Relaxed crystal structures

IrSn4 (I41/acd), relaxed in PBE:
{"group": "I4_1/acd", "origin": 2, "cell": {"a": 6.415, "c": 23.232}, "sites": [["Ir", "8b", 0, 0.25, 0.125], ["Sn", "32g", 0.1736, 0.076, 0.4379]]}

IrSn (P213), relaxed in PBE:
{"group": "P2_13", "cell": {"a": 5.229}, "sites": [["Ir", "4a", 0.1597, 0.1597, 0.1597], ["Sn", "4a", 0.8384, 0.8384, 0.8384]]}

IrSn (P6/mmm), relaxed in PBE:
{"group": "P6/mmm", "cell": {"a": 5.66, "c": 4.395}, "sites": [["Ir", "3f", 0.5, 0, 0], ["Sn", "1a", 0, 0, 0], ["Sn", "2d", "1/3", "2/3", 0.5]]}

Ir7Sn6 (P-62m), relaxed in PBE:
{"group": "P-62m", "cell": {"a": 7.218, "c": 5.62}, "sites": [["Ir", "1a", 0, 0, 0], ["Ir", "6i", 0.6691, 0, 0.2544], ["Sn", "3f", 0.3643, 0, 0], ["Sn", "1b", 0, 0, 0.5], ["Sn", "2d", "1/3", "2/3", 0.5]]}

IrSn (Pm-3m), relaxed in PBE:
{"group": "Pm-3m", "cell": {"a": 3.291}, "sites": [["Ir", "1a", 0, 0, 0], ["Sn", "1b", 0.5, 0.5, 0.5]]}

IrSn (C2/m), relaxed in PBE:
{"group": "C2/m", "cell": {"a": 13.201, "b": 4.239, "c": 5.624, "beta": 98.64}, "sites": [["Ir", "2a", 0, 0, 0], ["Ir", "2c", 0, 0, 0.5], ["Ir", "4i", 0.1969, 0, 0.3169], ["Sn", "4i", 0.4296, 0, 0.7226], ["Sn", "4i", 0.1827, 0, 0.8105]]}

IrSn (P21/m), relaxed in PBE:
{"group": "P2_1/m", "cell": {"a": 17.102, "b": 4.103, "c": 5.636, "beta": 93.49}, "sites": [["Ir", "2e", 0.0954, 0.25, 0.019], ["Ir", "2e", 0.1052, 0.25, 0.5103], ["Ir", "2e", 0.3111, 0.75, 0.0485], ["Ir", "2e", 0.3005, 0.75, 0.5605], ["Ir", "2e", 0.4622, 0.75, 0.3324], ["Sn", "2e", 0.0375, 0.75, 0.7387], ["Sn", "2e", 0.1703, 0.75, 0.2618], ["Sn", "2e", 0.2347, 0.25, 0.8081], ["Sn", "2e", 0.3604, 0.25, 0.3291], ["Sn", "2e", 0.4466, 0.75, 0.8248]]}

Ir2Sn (Pnma), relaxed in PBE:
{"group": "Pnma", "cell": {"a": 5.736, "b": 4.139, "c": 8.308}, "sites": [["Ir", "4c", 0.0832, 0.25, 0.7322], ["Ir", "4c", 0.1289, 0.25, 0.0805], ["Sn", "4c", 0.6617, 0.25, 0.0951]]}
